Relaxed point defects in Mg5CdS6 (C2/m)

Each is one defect in a periodic cell, named by the atoms that it adds and removes. Nearby atoms may have rearranged, and its site needn't be the most stable one. Unless it was free, the lattice is the bulk crystal's, which may come from another functional.

One Cd vacancy (Cd3Mg20S24), relaxed in r2SCAN:
47
Lattice="-5.3748 5.5714 6.0574 -5.3748 -5.5714 6.0574 7.4962 5.5714 6.0725" pbc="T T T"
Mg -1.082 2.021 3.028
S -3.213 1.912 4.528
S -3.255 -1.851 4.578
S -0.053 0.007 4.618
S 0.05 3.651 4.609
Mg 4.22 3.891 5.947
Mg -2.131 3.79 5.982
Mg -5.409 -1.782 6.131
Mg -2.159 -0.006 6.063
Mg -5.299 1.806 6.14
Mg 1.059 1.886 6.051
Mg 1.102 5.358 6.128
Mg 7.487 5.565 6.065
S -1.054 -1.946 7.5
S -4.155 -0.022 7.472
S -4.287 3.722 7.535
S -0.99 5.588 7.504
S 5.382 5.578 7.512
S -4.326 -3.66 7.585
S -1.085 1.917 7.56
S 2.246 3.62 7.602
S -7.07 1.701 8.206
Mg -3.322 1.832 8.946
Mg -3.337 -1.814 9.075
Cd -0.022 0.008 9.094
Mg -0.021 3.667 9.093
Mg -6.456 3.968 9.086
Cd -3.218 5.611 9.067
Cd 3.174 5.611 9.119
Mg -0.021 7.443 9.093
Mg 3.279 1.832 9.238
S -5.845 1.7 9.964
S -2.308 0.063 10.612
S 1.044 1.917 10.626
S -2.29 3.62 10.584
S -8.762 -0.022 10.7
S 0.946 5.587 10.683
S -2.082 7.453 10.704
S 1.01 9.196 10.687
Mg -7.615 1.808 12.029
Mg -1.101 1.886 12.135
Mg -1.146 5.358 12.059
Mg -4.264 3.89 12.239
S -3.335 1.882 13.539
S -0.092 3.651 13.578
S -3.114 5.634 13.631
Mg -2.084 3.756 15.168

One Cd vacancy (Cd3Mg20S24, charge +2), loosely relaxed in r2SCAN:
47
Lattice="-5.3748 5.5714 6.0574 -5.3748 -5.5714 6.0574 7.4962 5.5714 6.0725" pbc="T T T"
Mg -1.039 1.99 3.027
S -3.161 -1.956 4.517
S -3.127 1.906 4.486
S -0.011 -0.014 4.64
S 0.107 3.602 4.608
Mg -5.131 1.807 5.908
Mg 4.197 3.887 5.914
Mg -2.011 3.677 6.026
Mg 1.039 5.465 6.044
Mg -5.419 -1.801 6.139
Mg -2.148 -0.005 6.072
Mg 1.106 1.872 6.067
Mg 7.332 5.562 6.191
S -4.333 -3.73 7.533
S -4.238 0.018 7.465
S -4.397 3.649 7.504
S -1.049 5.545 7.536
S -1.077 -1.895 7.567
S -1.072 1.883 7.572
S 2.198 3.65 7.594
S 5.326 5.462 7.58
Mg -3.225 1.808 8.955
Mg -3.302 -1.817 9.086
Cd -0.009 0.006 9.111
Mg -0.035 3.683 9.085
Cd -3.224 5.577 9.09
Cd 3.167 5.572 9.125
Mg -0.015 7.424 9.101
S -6.812 0.57 9.181
Mg -6.383 3.886 9.205
Mg 3.028 1.92 9.253
S -5.549 1.709 10.43
S -8.408 0.063 10.477
S -2.252 0.04 10.61
S -2.283 3.595 10.579
S 1.043 1.883 10.701
S 0.983 5.587 10.7
S -2.033 7.454 10.705
S 1.138 9.252 10.667
Mg -1.174 5.335 11.988
Mg -1.157 1.842 12.153
Mg -7.558 1.898 12.232
Mg -4.256 3.892 12.274
S -3.353 1.877 13.557
S -0.104 3.637 13.566
S -3.067 5.647 13.665
Mg -2.14 3.633 15.064

One Cd vacancy (Cd3Mg20S24, charge +4), loosely relaxed in r2SCAN:
47
Lattice="-5.3748 5.5714 6.0574 -5.3748 -5.5714 6.0574 7.4962 5.5714 6.0725" pbc="T T T"
Mg -1.14 1.859 2.894
S -0.133 3.963 4.368
S -3.145 -1.97 4.465
S -3.116 1.921 4.519
S -0.002 0.074 4.626
Mg -5.156 1.805 5.894
Mg 4.178 3.903 5.875
Mg -2.136 0.008 6.054
Mg 1.197 1.716 6.218
Mg -2.209 3.678 6.196
Mg 7.313 5.55 6.187
Mg 1.133 5.59 6.188
S -4.344 -3.716 7.526
S -1.039 -1.876 7.517
S -4.241 0.005 7.469
S -1.027 1.91 7.521
S -4.437 3.639 7.535
S 2.146 3.664 7.533
S -1.045 5.56 7.514
S 5.302 5.476 7.567
Mg -3.203 1.813 8.947
Mg -3.174 -1.822 8.972
Cd -0.016 0.004 9.127
Mg -0.048 3.705 9.086
Cd -3.218 5.592 9.073
Cd 3.157 5.575 9.15
Mg -0.028 7.448 9.102
Mg 2.987 1.971 9.219
Mg -6.392 3.956 9.191
S -6.456 0.001 9.521
S -5.522 1.661 10.444
S -8.362 0.013 10.486
S -2.293 0.049 10.575
S -2.292 3.605 10.579
S 1.052 1.873 10.689
S 0.952 5.61 10.688
S -2.159 7.511 10.669
S 1.106 9.253 10.677
Mg -1.179 5.334 11.972
Mg -1.157 1.85 12.133
Mg -7.57 1.9 12.227
Mg 2.064 3.765 12.19
Mg -4.209 3.899 12.292
S -3.31 1.908 13.604
S -0.084 3.656 13.579
S -3.007 5.628 13.704
Mg -2.132 3.622 15.1

One Cd vacancy (Cd3Mg20S24, charge +1, atomic moments summing to 0.7 μB), relaxed in r2SCAN:
47
Lattice="-5.3748 5.5714 6.0574 -5.3748 -5.5714 6.0574 7.4962 5.5714 6.0725" pbc="T T T"
Mg -1.055 1.979 3.025
S -3.148 1.884 4.491
S -3.198 -1.931 4.564
S -0.032 -0.022 4.614
S 0.06 3.641 4.595
Mg 4.207 3.864 5.915
Mg -5.139 1.798 5.964
Mg 1.083 1.877 6.041
Mg -2.079 3.75 5.989
Mg -2.126 -0.025 6.056
Mg 1.051 5.424 6.062
Mg -5.398 5.539 6.086
Mg -5.425 -1.809 6.152
S -4.178 -0.006 7.477
S -1.062 1.887 7.547
S 5.386 5.454 7.54
S -4.34 -3.687 7.593
S -1.081 -1.931 7.551
S -4.36 3.618 7.554
S 2.232 3.613 7.61
S -1.019 5.536 7.564
S -6.663 1.181 8.865
Mg -3.186 1.812 8.964
Mg -3.308 -1.841 9.1
Cd -0.002 -0.021 9.103
Mg -0.014 3.661 9.092
Cd -3.237 5.561 9.075
Cd 3.188 5.569 9.101
Mg -0.012 7.419 9.105
Mg -6.428 3.827 9.152
Mg 3.076 1.845 9.324
S -5.5 1.725 10.472
S -2.255 0.027 10.609
S -2.258 3.595 10.584
S -8.713 -0.004 10.697
S 1.004 1.891 10.676
S 0.986 5.585 10.722
S -2.065 7.424 10.705
S 1.066 9.175 10.692
Mg -1.17 5.309 12.002
Mg -7.617 1.807 12.182
Mg -1.13 1.835 12.172
Mg -4.279 3.862 12.229
S -3.347 1.868 13.547
S -0.102 3.627 13.581
S -3.085 5.629 13.647
Mg -2.09 3.729 15.151

One Cd vacancy (Cd3Mg20S24, charge +3, atomic moments summing to 0.6 μB), relaxed in r2SCAN:
47
Lattice="-5.3748 5.5714 6.0574 -5.3748 -5.5714 6.0574 7.4962 5.5714 6.0725" pbc="T T T"
Mg -1.07 1.944 2.983
S -3.152 -1.972 4.479
S -3.124 1.917 4.499
S 0.047 3.666 4.541
S -0.001 0.009 4.641
Mg -5.14 1.805 5.904
Mg 4.188 3.9 5.888
Mg -5.43 -1.807 6.125
Mg -2.144 -0.006 6.065
Mg 1.123 1.846 6.091
Mg -2.075 3.665 6.089
Mg 1.082 5.49 6.108
Mg 7.322 5.556 6.197
S -4.336 -3.726 7.524
S -1.071 -1.889 7.543
S -4.248 0.003 7.474
S -4.412 3.645 7.517
S -1.048 5.554 7.514
S -1.055 1.888 7.556
S 2.173 3.657 7.569
S 5.308 5.478 7.572
Mg -3.211 1.816 8.945
Mg -3.256 -1.831 9.059
Cd -0.012 -0.002 9.114
Mg -0.048 3.695 9.088
Cd -3.22 5.585 9.079
Cd 3.161 5.574 9.136
Mg -0.019 7.441 9.101
Mg 2.985 1.948 9.233
Mg -6.387 3.946 9.185
S -6.623 0.284 9.359
S -5.544 1.709 10.429
S -8.388 0.053 10.47
S -2.279 0.054 10.592
S -2.286 3.606 10.578
S 1.041 1.874 10.696
S 0.972 5.596 10.691
S -2.074 7.47 10.689
S 1.128 9.26 10.675
Mg -1.179 5.343 11.981
Mg -1.16 1.851 12.147
Mg -7.569 1.904 12.231
Mg -4.231 3.907 12.296
S -3.338 1.89 13.574
S -0.094 3.657 13.583
S -3.048 5.661 13.673
Mg -2.148 3.634 15.071

One Cd vacancy (Cd7Mg40S48, charge -2), relaxed in r2SCAN:
95
Lattice="-4.3141 0 12.1224 6.4355 -11.1427 0.0075 6.4355 11.1427 0.0075" pbc="T T T"
Mg 9.619 -5.572 0.035
Mg 3.234 -1.87 0.033
Mg 9.65 -1.841 0.02
Mg -0.001 -0.002 0.01
Mg 6.434 0.001 0.017
Mg 3.215 1.84 0.013
Mg 9.669 1.869 0.041
Mg 6.436 3.733 0.016
Mg 6.436 7.409 0.016
Mg 6.398 -7.366 0.093
Mg 3.283 -5.572 0.098
Mg 6.398 -3.778 0.094
S 4.241 -7.51 1.473
S 7.591 -5.572 1.463
S 4.241 -3.634 1.474
S 1.033 -1.902 1.5
S 7.481 -1.891 1.497
S 4.343 0.01 1.487
S 10.779 -0.012 1.495
S 1.045 1.89 1.489
S 7.468 1.901 1.508
S 4.261 3.664 1.505
S 7.55 5.57 1.479
S 4.261 7.478 1.505
Mg 5.356 -9.178 3.038
Mg 2.224 -3.755 3.036
Mg 8.489 -3.756 3.04
Mg 5.357 -1.966 3.038
Cd 2.139 -0.001 3.034
Cd 8.574 -0.001 3.042
Mg 5.357 1.868 3.038
Mg 2.053 3.754 3.033
Mg 8.66 3.754 3.044
Cd 5.357 5.571 3.038
Mg 5.357 9.274 3.038
S 6.472 -7.51 4.603
S 3.122 -5.572 4.613
S 6.472 -3.634 4.603
S 3.233 -1.891 4.579
S 9.681 -1.902 4.575
S -0.066 -0.011 4.581
S 6.37 0.01 4.589
S 3.245 1.901 4.568
S 9.668 1.89 4.587
S 6.452 3.664 4.572
S 3.163 5.571 4.597
S 6.452 7.478 4.572
Mg 4.315 -7.366 5.983
Mg 1.094 -5.572 6.041
Mg 7.431 -5.572 5.977
Mg 4.315 -3.778 5.983
Mg 7.48 -1.87 6.043
Mg 1.044 1.869 6.036
Mg 1.062 -1.841 6.056
Mg 4.279 0.001 6.059
Mg 10.714 -0.002 6.067
Mg 7.498 1.84 6.064
Mg 4.277 3.733 6.06
Mg 4.277 7.409 6.06
S 2.181 0.015 7.537
S 8.617 -0.016 7.545
S 5.419 5.571 7.534
S 2.102 -7.486 7.567
S 5.403 -5.572 7.557
S 2.102 -3.657 7.567
S -1.116 -1.905 7.554
S 5.307 -1.896 7.57
S -1.128 1.894 7.563
S 5.319 1.904 7.561
S 2.104 3.679 7.567
S 2.104 7.463 7.567
Mg 3.199 -9.276 9.099
Cd 3.199 -5.572 9.099
Mg -0.012 -3.705 9.1
Mg 6.41 -3.705 9.099
Mg 3.2 -1.868 9.099
Cd -0.018 -0.001 9.095
Cd 6.417 -0.001 9.103
Mg 3.199 1.882 9.099
Mg -0.025 3.704 9.091
Mg 6.424 3.704 9.107
Cd 3.2 5.571 9.099
Mg 3.2 9.259 9.099
S 4.297 -7.486 10.632
S 0.996 -5.572 10.641
S 4.297 -3.658 10.632
S 1.092 -1.896 10.628
S 7.515 -1.905 10.645
S 1.08 1.904 10.637
S 7.527 1.895 10.636
S 4.294 3.679 10.632
S 4.294 7.463 10.632
S -2.218 -0.016 10.654
S 4.218 0.015 10.661
S 0.98 5.571 10.664
